Relaxed structures from a DFT study of the reaction Si-O + NH3 → Si-NH2 + H-O of one molecule with one Si-O bond in porous organosilicate glass (SiCOH) with two methyl groups to three Si (modelled as Si27C18O45H54)

They can include metastable forms, forms that only their symmetry keeps from distorting, and reference structures, such as a clean host or a free molecule. Many lattices were held, and may come from another functional. Learned potentials proposed many of the starting structures, and made any amorphous part.

A cell of the film after the reaction (18 C, 57 H, 1 N, 45 O and 27 Si atoms), relaxed in r2SCAN+rVV10:
148
Lattice="12.8993 0.5674 -0.1927 0.5635 13.8189 0.6323 -0.2116 0.6282 13.1266" pbc="T T T"
O 0.955 2.608 0.229
O 10.224 6.515 0.373
C 3.214 9.223 0.41
H 4.1 0.39 0.462
C 7.643 2.026 0.528
Si 2.332 7.607 0.458
H 6.628 2.37 0.748
O 1.172 12.359 0.699
Si 8.255 14.06 0.726
H 2.551 10.025 0.757
H 3.7 5.743 0.936
O 6.959 10.626 0.88
H 4.104 9.224 1.046
O 9.744 13.457 0.997
H 8.268 2.226 1.405
O 11.105 11.29 1.579
O 7.192 13.191 1.604
Si 0.61 2.103 1.715
O 0.933 0.525 1.816
O 11.946 2.966 1.859
Si 10.647 6.491 1.943
O 1.7 7.359 1.93
H 4.401 11.853 1.951
O 12.254 6.738 2.051
Si 6.83 11.68 2.111
Si 10.753 12.802 2.07
O 12.114 13.654 2.142
Si 0.828 12.879 2.197
O 10.343 4.993 2.53
H 9.902 8.756 2.554
H 8.603 7.577 2.744
O 1.519 2.895 2.808
C 5.115 11.663 2.76
C 9.677 7.736 2.882
Si 0.683 6.708 3.008
Si 11.212 3.753 3.08
H 1.034 10.66 3.164
H 4.871 10.693 3.205
O 7.919 11.24 3.245
H 7.281 2.481 3.41
C 1.447 11.645 3.405
H 2.536 11.568 3.371
H 4.985 12.433 3.528
O 10.081 12.752 3.536
O 1.444 5.418 3.666
H 12.547 9.319 3.669
H 5.682 1.873 3.873
O 10.237 2.745 3.871
Si 1.11 3.884 4.04
H 9.887 7.665 3.954
O 12.398 4.281 4.078
C 13.143 8.51 4.105
C 6.666 2.165 4.256
Si 8.834 12.041 4.329
H 1.155 11.897 4.428
H 12.661 1 4.479
H 1.136 8.382 4.752
H 11.975 13.586 4.841
H 2.345 0.483 4.897
H 6.527 3.033 4.909
H 12.554 8.048 4.905
O 7.907 13.211 4.968
H 10.119 10.124 5.146
Si 7.456 0.78 5.176
Si 10.44 1.783 5.184
O 1.912 3.483 5.369
O 9.026 1.063 5.475
C 12.327 14.353 5.533
H 3.874 1.002 5.633
C 9.5 10.902 5.603
C 2.816 0.808 5.832
H 8.696 10.416 6.164
H 10.122 11.455 6.315
O 10.788 2.736 6.449
Si 1.999 2.311 6.51
H 12.622 13.879 6.475
H 12.303 5.431 6.619
O 0.489 1.956 6.989
H 3.325 13.799 7.18
O 7.286 14.371 7.236
Si 12.021 3.147 7.423
C 12.123 4.975 7.597
H 7.964 3.246 7.67
O 2.817 2.938 7.761
H 11.189 5.389 7.991
Si 6.637 1.206 8.085
O 5.188 1.914 8.221
H 12.933 5.263 8.274
H 8.962 1.983 8.394
C 7.967 2.438 8.409
H 12.052 12.317 8.397
O 11.731 2.401 8.843
Si 3.876 2.556 8.929
H 10.413 12.303 9.081
H 4.715 4.835 9.213
C 11.442 12.638 9.247
H 11.447 13.733 9.27
H 7.814 2.885 9.398
O 7.311 13.789 9.772
O 3.208 1.415 9.883
C 4.319 4.064 9.882
H 9.984 5.512 10.099
Si 11.974 2.537 10.438
H 3.441 4.469 10.398
H 5.088 3.842 10.631
H 8.856 6.793 10.566
O 12.727 3.958 10.682
O 12.34 10.325 10.69
Si 12.107 11.94 10.805
H 9.661 3.14 10.993
C 9.501 5.998 10.952
O 0.076 0.809 11.143
H 9.945 1.408 11.214
H 7.502 8.894 11.171
C 10.384 2.403 11.35
Si 6.986 13.398 11.295
O 11.463 7.976 11.424
O 0.644 12.02 11.402
H 8.867 5.262 11.454
O 7.54 11.907 11.562
O 5.398 13.416 11.574
O 1.516 5.169 11.688
Si 4.076 14.326 11.831
H 5.931 9.198 11.93
Si 12.363 9.228 11.885
O 11.053 12.181 12.047
O 2.864 13.263 12.031
Si 10.745 6.688 12.117
C 7.009 9.157 12.112
Si 0.294 4.249 12.161
H 2.026 5.746 12.314
Si 1.271 13.236 12.257
O 7.711 14.479 12.274
H 10.533 2.554 12.426
O 0.963 8.214 12.439
H 4.579 2.256 12.533
O 11.903 5.626 12.525
H 3.831 6.936 12.549
H 3.313 10.113 12.519
C 3.72 1.59 12.672
Si 7.624 10.773 12.725
H 2.835 2.218 12.811
H 7.829 3.251 12.828
H 7.216 8.363 12.836
N 3.101 6.841 13.249
O 11.713 9.922 13.219
O 9.18 10.639 13.168
Si 10.689 11.18 13.28

A cell of the film after the gas was taken out (18 C, 54 H, 45 O and 27 Si atoms), relaxed in r2SCAN+rVV10:
144
Lattice="12.8993 0.5674 -0.1927 0.5635 13.8189 0.6323 -0.2116 0.6282 13.1266" pbc="T T T"
Si 7.59 0.383 0.113
O 0.814 2.945 0.369
H 3.832 0.472 0.528
O 10.138 6.705 0.483
C 7.609 2.135 0.661
O 1.084 12.332 0.72
H 6.603 2.551 0.771
O 6.999 10.725 0.927
O 9.622 13.528 0.959
O 1.936 6.129 1.156
O 0.785 0.651 1.638
H 8.119 2.221 1.626
O 10.974 11.361 1.577
O 7.066 13.317 1.576
Si 0.489 2.225 1.771
H 4.3 11.852 1.754
O 12.378 6.684 1.883
O 11.838 3.081 1.982
Si 10.753 6.646 1.99
Si 10.628 12.884 2.044
Si 6.721 11.808 2.103
O 11.994 13.733 2.093
H 0.91 8.865 2.216
Si 0.711 12.974 2.166
Si 1.024 6.448 2.465
O 10.348 5.198 2.639
C 4.962 11.725 2.617
H 10.465 8.982 2.698
O 1.438 2.845 2.936
H 8.997 8.04 2.989
C 10.09 8.008 3.027
C 1.215 8.185 3.018
H 4.741 10.754 3.072
Si 11.162 3.926 3.2
H 2.251 8.409 3.289
O 7.723 11.453 3.34
H 2.384 11.607 3.329
H 4.734 12.505 3.351
H 0.755 10.957 3.529
C 1.34 11.881 3.498
O 9.955 12.875 3.512
H 7.246 2.871 3.597
O 1.491 5.42 3.643
H 0.587 8.387 3.892
H 5.632 2.264 4.01
O 10.149 2.983 4.021
Si 1.099 3.927 4.11
H 10.386 7.862 4.072
O 12.385 4.408 4.176
C 6.621 2.503 4.415
Si 8.679 12.288 4.359
H 12.572 1.201 4.528
H 1.263 12.361 4.477
H 11.868 13.839 4.763
O 7.806 13.539 4.924
H 2.368 0.564 5.005
H 6.497 3.324 5.13
Si 7.371 1.037 5.237
Si 10.366 1.958 5.283
H 9.851 10.362 5.323
O 1.906 3.569 5.447
C 12.226 14.531 5.528
O 8.947 1.249 5.571
H 3.884 1.108 5.747
C 9.298 11.22 5.717
C 2.826 0.903 5.941
H 8.474 10.846 6.333
H 9.97 11.791 6.365
H 12.506 13.961 6.42
Si 1.975 2.398 6.589
O 10.753 2.837 6.59
O 6.625 0.743 6.65
H 12.235 5.534 6.696
O 0.455 2.026 7.021
H 3.338 13.901 7.296
Si 12.026 3.241 7.511
C 12.159 5.068 7.683
H 7.994 3.358 7.804
O 2.737 3.044 7.866
Si 6.568 1.373 8.148
H 11.281 5.484 8.187
O 5.166 2.172 8.306
H 11.892 12.441 8.384
H 8.932 2.016 8.459
C 7.962 2.519 8.508
H 0.143 4.774 8.461
O 11.793 2.51 8.949
Si 3.801 2.665 9.029
H 10.264 12.411 9.093
C 11.293 12.751 9.246
H 11.294 13.846 9.28
H 7.839 2.926 9.518
H 4.442 4.988 9.453
O 7.154 13.932 9.811
O 3.195 1.432 9.906
C 4.111 4.149 10.072
H 9.468 5.89 10.141
Si 12.017 2.69 10.539
H 3.202 4.455 10.599
O 12.229 10.435 10.659
H 4.89 3.956 10.818
O 12.844 4.086 10.76
Si 11.993 12.053 10.789
H 8.417 7.123 10.851
H 3.574 7.386 11.048
H 7.341 9.179 11.03
H 9.756 3.482 11.085
C 9.095 6.299 11.085
O 0.048 0.931 11.302
H 9.892 1.723 11.262
C 10.409 2.675 11.431
O 11.262 8.101 11.432
O 0.523 12.166 11.353
Si 6.914 13.567 11.357
H 8.512 5.521 11.589
O 7.023 0.911 11.651
O 7.593 12.137 11.651
O 5.339 13.471 11.705
Si 12.251 9.315 11.832
H 5.79 9.574 11.777
O 1.187 5.614 11.945
Si 3.993 14.367 11.885
C 6.852 9.41 11.981
O 2.784 13.293 12.046
C 3.514 7.247 12.132
O 10.971 12.277 12.058
Si 10.477 6.864 12.153
Si 0.093 4.468 12.25
O 0.849 8.217 12.265
Si 1.191 13.294 12.292
O 11.55 5.667 12.412
H 4.16 6.407 12.403
H 10.548 2.786 12.513
H 4.407 2.317 12.645
H 3.907 8.147 12.614
H 6.951 8.543 12.641
C 3.535 1.658 12.718
Si 1.79 6.95 12.67
Si 7.6 10.91 12.721
H 2.644 2.292 12.777
H 7.952 3.375 13.07
O 9.153 10.627 13.109
O 11.71 10.03 13.203
Si 10.629 11.247 13.271

A cell of the film with the gas or its products, at a minimum along the reaction's path (18 C, 57 H, 1 N, 45 O and 27 Si atoms), relaxed in r2SCAN+rVV10:
148
Lattice="12.8993 0.5674 -0.1927 0.5635 13.8189 0.6323 -0.2116 0.6282 13.1266" pbc="T T T"
H 8.029 2.644 0.113
O 0.727 2.901 0.465
H 3.886 0.273 0.599
O 10.027 6.72 0.562
C 7.509 1.994 0.824
O 1.226 12.32 0.793
H 6.486 2.362 0.946
Si 8.124 14.069 0.882
O 6.972 10.522 1.145
O 9.621 13.457 1.098
O 1.825 6.154 1.218
O 11.008 11.29 1.659
O 7.073 13.132 1.701
O 0.806 0.624 1.757
H 8.016 2.086 1.79
Si 0.448 2.183 1.88
O 12.272 6.684 1.955
O 11.793 3.002 2.091
Si 10.647 6.611 2.067
Si 10.687 12.818 2.124
O 12.051 13.67 2.085
H 4.364 11.704 2.153
Si 0.774 12.934 2.228
H 0.801 8.881 2.267
Si 6.793 11.643 2.309
Si 0.914 6.467 2.532
O 10.277 5.131 2.666
H 10.296 8.922 2.828
O 1.389 2.861 3.015
C 5.084 11.573 2.969
H 8.868 7.926 3.123
C 9.962 7.929 3.145
C 1.099 8.207 3.075
Si 11.103 3.888 3.272
H 2.133 8.431 3.353
H 4.885 10.607 3.444
H 2.415 11.544 3.411
O 7.91 11.326 3.456
H 0.773 10.924 3.609
C 1.375 11.837 3.572
O 10.109 12.798 3.63
O 1.403 5.446 3.704
H 4.916 12.361 3.71
H 7.31 2.849 3.871
H 0.463 8.415 3.942
O 10.11 2.948 4.122
H 5.71 2.154 4.193
Si 1.033 3.949 4.179
O 12.317 4.418 4.234
H 10.277 7.774 4.182
Si 8.828 12.207 4.47
H 1.305 12.327 4.546
H 12.654 1.26 4.554
C 6.679 2.397 4.641
H 11.999 13.867 4.732
H 2.163 0.586 5.035
O 7.925 13.466 4.96
Si 10.425 1.899 5.346
Si 7.464 0.897 5.365
H 6.505 3.154 5.415
O 1.84 3.615 5.513
H 10.001 10.325 5.517
C 12.325 14.54 5.527
H 3.775 1.052 5.617
O 9.047 1.136 5.686
C 2.731 0.907 5.915
C 9.439 11.195 5.872
H 12.623 13.942 6.395
H 8.61 10.841 6.492
H 10.101 11.793 6.507
O 10.879 2.77 6.631
Si 2.068 2.457 6.651
H 12.215 5.533 6.818
O 0.609 2.162 7.328
H 3.278 13.918 7.286
O 7.309 14.28 7.381
Si 12.052 3.243 7.638
O 3.082 3.105 7.718
H 7.89 3.205 7.83
C 11.996 5.08 7.791
H 10.997 5.411 8.094
Si 6.564 1.135 8.226
O 5.093 1.752 8.342
H 8.9 1.874 8.393
C 7.926 2.355 8.522
H 12.711 5.468 8.522
H 11.845 12.468 8.476
O 11.727 2.489 9.046
H 5.91 4.274 8.998
Si 3.952 2.76 9.079
H 10.214 12.454 9.184
C 11.25 12.769 9.345
H 2.455 4.943 9.438
H 11.271 13.863 9.399
H 7.876 2.747 9.542
C 5.207 3.974 9.781
H 1.555 3.657 9.92
N 2.492 4.061 9.949
O 7.307 13.736 9.938
O 3.236 1.624 10.049
H 9.437 5.819 10.241
H 4.819 4.881 10.25
H 5.804 3.442 10.535
Si 11.865 2.633 10.647
O 12.152 10.406 10.706
H 8.389 7.117 10.827
O 12.668 4.049 10.893
H 2.656 4.297 10.928
Si 11.937 12.029 10.873
C 9.024 6.286 11.142
H 3.503 7.183 11.096
H 9.594 3.424 11.153
H 7.312 9.062 11.195
H 9.721 1.663 11.301
O -0.107 0.887 11.432
C 10.238 2.609 11.495
O 11.221 8.042 11.513
O 0.47 12.122 11.464
Si 6.897 13.454 11.463
H 8.389 5.551 11.646
O 5.297 13.465 11.679
Si 12.204 9.278 11.869
O 7.466 12 11.857
O 2.724 13.374 11.941
Si 3.987 14.404 11.901
O 1.018 5.578 12.049
H 5.777 9.364 12.013
O 10.907 12.222 12.141
Si 12.836 4.995 12.194
Si 10.376 6.85 12.246
C 3.428 7.067 12.182
C 6.854 9.247 12.171
O 0.818 8.195 12.251
Si 1.17 13.287 12.339
O 7.562 14.6 12.421
H 4.014 6.191 12.48
H 10.363 2.699 12.581
O 11.403 5.622 12.57
H 3.89 7.944 12.644
Si 1.687 6.907 12.731
C 3.54 1.538 12.846
H 4.392 2.227 12.805
H 7.024 8.373 12.806
Si 7.556 10.771 12.908
H 2.635 2.136 12.996
O 9.132 10.554 13.249
O 11.694 9.976 13.256
Si 10.606 11.184 13.359

A cell of the film with the gas or its products, at a minimum along the reaction's path (18 C, 57 H, 1 N, 45 O and 27 Si atoms), relaxed in r2SCAN+rVV10:
148
Lattice="12.8993 0.5674 -0.1927 0.5635 13.8189 0.6323 -0.2116 0.6282 13.1266" pbc="T T T"
H 8.132 2.623 0.03
O 0.862 2.869 0.497
H 3.847 0.334 0.602
O 10.166 6.622 0.583
C 7.585 2.004 0.748
O 1.078 12.257 0.793
Si 8.149 14.072 0.83
H 6.575 2.407 0.859
O 6.996 10.585 1.003
O 9.623 13.412 1.05
O 1.948 6.038 1.243
O 0.794 0.561 1.733
H 8.094 2.095 1.713
O 11.012 11.265 1.654
O 7.066 13.176 1.653
Si 0.515 2.136 1.889
H 4.309 11.71 1.865
O 12.399 6.612 1.995
O 11.864 3.004 2.086
Si 10.774 6.569 2.093
Si 10.643 12.78 2.129
Si 6.732 11.667 2.184
Si 0.714 12.887 2.246
O 11.998 13.649 2.178
H 0.961 8.776 2.321
Si 1.051 6.357 2.561
O 10.371 5.121 2.744
C 4.98 11.579 2.721
H 10.478 8.906 2.789
O 1.455 2.732 3.075
C 10.102 7.933 3.121
H 9.009 7.965 3.075
C 1.268 8.091 3.118
H 4.764 10.607 3.174
Si 11.18 3.846 3.303
H 2.31 8.302 3.377
O 7.755 11.316 3.406
H 2.382 11.495 3.388
H 4.76 12.356 3.459
H 0.747 10.865 3.602
C 1.344 11.782 3.568
O 9.977 12.754 3.599
H 7.232 2.743 3.684
O 1.515 5.32 3.733
H 0.653 8.299 4
H 5.628 2.11 4.092
O 10.164 2.898 4.113
Si 1.115 3.839 4.228
H 10.391 7.793 4.168
O 12.398 4.326 4.287
Si 8.699 12.152 4.434
C 6.613 2.359 4.499
H 1.284 12.26 4.549
H 12.603 1.136 4.627
H 11.921 13.76 4.834
O 7.816 13.397 4.998
H 2.298 0.478 5.211
H 6.479 3.171 5.222
Si 7.384 0.896 5.309
Si 10.374 1.853 5.361
H 9.886 10.233 5.386
O 8.963 1.119 5.618
O 1.909 3.511 5.583
C 12.259 14.451 5.61
C 9.317 11.077 5.787
H 3.837 1.027 5.901
C 2.782 0.838 6.125
H 8.492 10.682 6.386
H 9.974 11.649 6.451
H 12.533 13.876 6.501
Si 1.962 2.361 6.748
O 10.731 2.713 6.686
H 12.123 5.476 6.79
O 0.439 2.03 7.192
O 7.222 14.412 7.363
H 3.304 13.858 7.505
Si 11.96 3.187 7.631
C 11.978 5.02 7.775
H 7.989 3.232 7.892
O 2.752 3.015 8.013
Si 6.569 1.237 8.22
H 11.026 5.385 8.177
O 5.154 2.022 8.336
H 2.374 5.517 8.287
H 12.779 5.362 8.436
H 1.576 6.923 8.534
H 11.899 12.348 8.459
H 8.922 1.897 8.566
C 7.949 2.395 8.597
N 2.233 6.271 8.96
Si 3.839 2.546 9.132
O 11.724 2.47 9.073
H 10.268 12.301 9.163
C 11.295 12.647 9.322
H 11.287 13.742 9.364
H 7.81 2.805 9.604
H 4.528 4.847 9.668
H 1.752 5.853 9.756
O 7.15 13.807 9.895
O 3.208 1.301 9.976
C 4.257 3.954 10.239
H 9.514 5.72 10.276
Si 12.019 2.604 10.657
O 12.236 10.327 10.732
H 5.102 3.692 10.886
H 3.41 4.22 10.88
H 8.46 6.985 10.924
Si 11.994 11.944 10.863
O -0.031 3.422 11.076
H 3.592 7.213 11.121
H 7.416 9.038 11.121
C 9.131 6.167 11.199
O 0.07 0.829 11.344
H 9.773 3.374 11.282
H 9.929 1.616 11.436
O 0.521 12.059 11.433
Si 6.918 13.437 11.44
O 11.285 7.991 11.518
C 10.443 2.571 11.603
H 8.538 5.412 11.725
O 7.6 12.008 11.734
H 5.844 9.413 11.831
O 5.344 13.341 11.79
Si 12.272 9.212 11.91
O 1.22 5.517 12.033
Si 3.999 14.24 11.961
C 6.904 9.268 12.06
O 10.971 12.167 12.13
O 2.786 13.171 12.12
C 3.543 7.152 12.213
Si 10.506 6.763 12.259
O 0.872 8.118 12.338
Si 0.128 4.375 12.37
Si 1.194 13.191 12.361
O 7.592 14.6 12.366
O 11.589 5.579 12.539
H 4.199 6.341 12.543
H 3.918 8.088 12.639
H 4.394 2.202 12.724
H 10.607 2.672 12.682
H 7.001 8.407 12.727
C 3.535 1.528 12.798
Si 1.823 6.861 12.757
Si 7.617 10.782 12.805
H 2.634 2.145 12.87
O 9.17 10.525 13.213
O 11.732 9.93 13.28
Si 10.647 11.143 13.354

A cell of the film with the gas or its products, at a minimum along the reaction's path (18 C, 57 H, 1 N, 45 O and 27 Si atoms), relaxed in r2SCAN+rVV10:
148
Lattice="12.8993 0.5674 -0.1927 0.5635 13.8189 0.6323 -0.2116 0.6282 13.1266" pbc="T T T"
O 0.801 2.8 0.201
C 3.843 0.958 0.33
H 4.827 1.422 0.445
H 3.095 1.756 0.355
H 8.453 2.682 0.438
O 10.202 6.754 0.402
Si 7.688 0.367 0.501
H 6.786 2.61 1.039
C 7.76 2.112 1.068
H 3.678 0.312 1.195
O 1.849 6.051 1.231
O 9.723 13.494 1.233
O 7.514 10.737 1.425
O 11.201 11.369 1.615
Si 0.455 2.309 1.696
H 4.603 11.617 1.666
O 0.763 0.736 1.796
O 11.794 3.181 1.842
Si 10.691 6.696 1.954
O 12.314 6.79 1.989
O 7.216 13.308 2.04
H 8.137 2.167 2.096
H 1.046 8.884 2.112
Si 0.663 13.106 2.117
Si 10.726 12.782 2.276
H 2.483 11.47 2.378
Si 0.975 6.5 2.531
Si 6.885 11.775 2.505
O 12.034 13.7 2.5
O 10.269 5.236 2.56
C 5.078 11.515 2.647
H 10.288 9.017 2.664
O 1.389 3.091 2.759
H 8.818 8.043 2.804
C 9.904 8.03 2.94
C 1.6 11.77 2.944
C 1.272 8.25 2.973
H 4.864 10.511 3.027
Si 11.089 3.953 3.094
H 0.958 10.893 3.052
H 2.31 8.421 3.273
H 4.62 12.236 3.331
H 5.912 1.438 3.433
O 10.002 12.551 3.694
O 1.405 5.53 3.776
H 0.625 8.559 3.801
O 10.1 2.956 3.865
O 7.597 11.497 3.938
H 1.921 12.079 3.944
H 10.106 7.867 4.004
Si 1.01 3.99 4.065
O 12.293 4.431 4.088
H 0.566 0.593 4.41
H 2.331 0.564 4.388
C 5.649 1.346 4.491
H 4.898 0.554 4.588
H 5.182 2.278 4.822
Si 8.86 12.092 4.777
C 1.456 0.578 5.045
H 11.326 13.936 5.123
Si 9.857 2.254 5.322
H 9.871 9.931 5.333
O 1.764 3.433 5.364
Si 7.105 0.924 5.528
O 8.249 2.085 5.471
O 8.363 13.365 5.639
C 9.556 10.814 5.896
C 11.304 14.462 6.08
Si 1.52 2.018 6.192
H 2.006 13.468 6.257
H 10.425 11.204 6.434
H 12.331 14.615 6.418
O 10.386 3.273 6.475
H 12.248 5.78 6.463
H 8.813 10.501 6.636
H 10.807 13.818 6.811
O 0.079 2.179 6.936
O 6.641 0.742 7.076
O 2.726 1.795 7.227
Si 11.722 3.561 7.359
C 12.038 5.372 7.455
H 2.871 2.519 7.887
H 11.171 5.904 7.861
H 12.893 5.583 8.106
H 8.319 3.131 8.228
H 12.184 12.528 8.424
H 3.39 4.639 8.483
Si 6.627 1.384 8.565
H 9.064 1.657 8.835
O 5.365 2.401 8.753
O 11.437 2.94 8.841
C 8.18 2.296 8.92
N 3.132 3.842 9.056
H 10.53 12.427 9.067
C 11.542 12.792 9.269
H 11.512 13.886 9.326
H 2.28 4.043 9.575
H 8.156 2.691 9.941
Si 4.362 2.975 9.897
H 9.692 5.863 10.083
O 6.994 13.964 10.243
Si 11.998 2.861 10.351
O 3.552 1.777 10.642
H 8.651 7.181 10.642
O 0.09 1.022 10.698
H 5.799 4.83 10.675
O 12.486 10.477 10.674
O -0.001 3.653 10.793
Si 12.215 12.086 10.818
C 9.277 6.347 10.973
C 5.33 3.953 11.135
H 10.076 1.765 11.397
H 9.877 3.526 11.398
H 3.876 7.239 11.363
O 11.39 8.193 11.406
O 0.731 12.217 11.412
C 10.599 2.718 11.544
H 8.631 5.625 11.485
H 7.222 9.145 11.494
H 6.124 3.341 11.578
Si 12.443 9.344 11.831
Si 6.864 13.568 11.792
H 4.679 4.302 11.943
O 1.389 5.553 11.969
O 7.561 12.136 12.023
O 7.024 0.904 12.063
Si 10.608 6.937 12.092
O 11.159 12.287 12.065
Si 0.194 4.482 12.167
Si 1.138 13.571 12.197
O 1.009 8.158 12.257
O 5.318 13.462 12.271
O 11.712 5.775 12.385
C 3.666 7.212 12.436
O 2.732 13.62 12.4
C 6.918 9.405 12.513
H 5.837 9.57 12.504
Si 4.085 14.512 12.481
H 10.93 2.748 12.587
Si 1.894 6.891 12.768
H 4.304 6.45 12.893
H 3.946 8.18 12.86
O 9.387 10.626 13.139
Si 7.793 10.916 13.072
H 7.137 8.552 13.162
O 11.943 10.066 13.213
Si 10.85 11.274 13.299
O 0.389 13.547 13.632

A cell of the film after the reaction (18 C, 57 H, 1 N, 45 O and 27 Si atoms), relaxed in r2SCAN+rVV10:
148
Lattice="12.8993 0.5674 -0.1927 0.5635 13.8189 0.6323 -0.2116 0.6282 13.1266" pbc="T T T"
O 0.787 2.791 0.212
C 3.84 0.972 0.337
H 3.089 1.767 0.365
H 8.469 2.676 0.439
O 10.207 6.767 0.392
Si 7.686 0.367 0.494
H 4.823 1.439 0.452
H 6.801 2.614 1.038
C 7.771 2.109 1.066
H 3.678 0.323 1.201
O 1.883 6.043 1.235
O 9.714 13.479 1.22
O 7.533 10.746 1.431
O 11.195 11.359 1.606
H 4.604 11.617 1.636
Si 0.442 2.302 1.708
O 0.747 0.729 1.81
O 11.781 3.178 1.854
Si 10.708 6.705 1.94
O 12.333 6.775 1.959
O 7.208 13.315 2.034
H 8.148 2.158 2.094
H 1.048 8.878 2.104
Si 0.653 13.099 2.124
Si 10.715 12.77 2.268
H 2.466 11.454 2.388
O 10.271 5.251 2.549
Si 0.99 6.492 2.522
Si 6.879 11.781 2.499
O 12.02 13.691 2.495
C 5.071 11.513 2.62
H 10.356 9.03 2.663
O 1.376 3.083 2.772
H 8.867 8.085 2.811
C 9.954 8.049 2.937
C 1.275 8.244 2.964
H 4.858 10.507 2.996
C 1.589 11.765 2.958
Si 11.078 3.966 3.097
H 0.943 10.893 3.08
H 2.312 8.419 3.267
H 4.606 12.23 3.303
H 5.912 1.422 3.426
O 9.986 12.54 3.683
O 1.405 5.527 3.775
H 0.625 8.549 3.791
O 10.077 2.983 3.869
O 7.572 11.511 3.943
H 10.163 7.876 3.998
H 1.92 12.083 3.951
Si 1 3.992 4.072
O 12.282 4.444 4.091
H 0.61 0.58 4.427
H 2.374 0.573 4.444
C 5.644 1.32 4.482
H 4.906 0.514 4.569
H 5.16 2.243 4.816
Si 8.849 12.087 4.774
C 1.485 0.581 5.082
H 11.315 13.954 5.097
Si 9.842 2.263 5.319
H 9.849 9.918 5.306
O 1.749 3.441 5.376
Si 7.1 0.916 5.527
O 8.236 2.086 5.468
O 8.372 13.36 5.649
H 11.767 0.815 5.75
C 9.544 10.799 5.879
C 11.3 14.475 6.057
Si 1.513 2.033 6.216
H 2.036 13.475 6.3
H 10.422 11.179 6.411
O 10.368 3.274 6.481
H 12.232 5.784 6.479
H 8.807 10.485 6.624
H 10.816 13.824 6.791
O 0.061 2.183 6.941
O 6.628 0.741 7.073
O 2.707 1.835 7.268
Si 11.703 3.561 7.367
C 12.013 5.373 7.469
H 2.853 2.57 7.915
H 11.138 5.899 7.865
H 12.86 5.589 8.129
H 8.321 3.12 8.218
H 12.21 12.515 8.418
H 3.407 4.688 8.53
Si 6.619 1.384 8.562
H 9.058 1.645 8.835
O 5.362 2.407 8.753
O 11.419 2.939 8.848
C 8.177 2.289 8.915
N 3.146 3.879 9.084
H 10.555 12.415 9.057
C 11.566 12.781 9.262
H 11.536 13.874 9.317
H 2.299 4.075 9.612
H 8.153 2.691 9.933
Si 4.374 2.991 9.906
H 9.687 5.868 10.076
O 6.982 13.965 10.24
Si 11.982 2.856 10.357
H 8.652 7.191 10.636
O 0.067 1.01 10.698
O 3.554 1.801 10.651
H 5.836 4.827 10.676
O 12.506 10.468 10.674
O -0.007 3.64 10.802
Si 12.233 12.078 10.815
C 9.274 6.354 10.967
C 5.366 3.951 11.139
H 3.862 7.202 11.325
H 10.064 1.761 11.407
H 9.859 3.521 11.405
O 11.406 8.182 11.394
O 0.746 12.21 11.419
H 8.625 5.636 11.478
H 7.195 9.142 11.509
C 10.584 2.715 11.552
H 6.161 3.331 11.568
Si 12.453 9.334 11.829
Si 6.854 13.573 11.79
H 4.729 4.302 11.957
O 1.38 5.541 11.976
O 7.545 12.139 12.024
O 7.019 0.909 12.056
Si 10.609 6.937 12.085
O 11.171 12.279 12.056
Si 0.183 4.472 12.175
Si 1.134 13.57 12.201
O 1.016 8.149 12.27
O 5.309 13.475 12.272
O 11.7 5.764 12.387
C 3.67 7.188 12.402
O 2.727 13.643 12.403
C 6.901 9.411 12.528
H 5.821 9.585 12.527
Si 4.082 14.531 12.487
H 10.915 2.748 12.595
Si 1.903 6.877 12.767
H 3.96 8.162 12.808
H 4.314 6.431 12.856
O 9.384 10.628 13.117
Si 7.789 10.92 13.071
H 7.12 8.561 13.181
O 11.938 10.056 13.206
Si 10.849 11.267 13.287
O 0.388 13.542 13.639
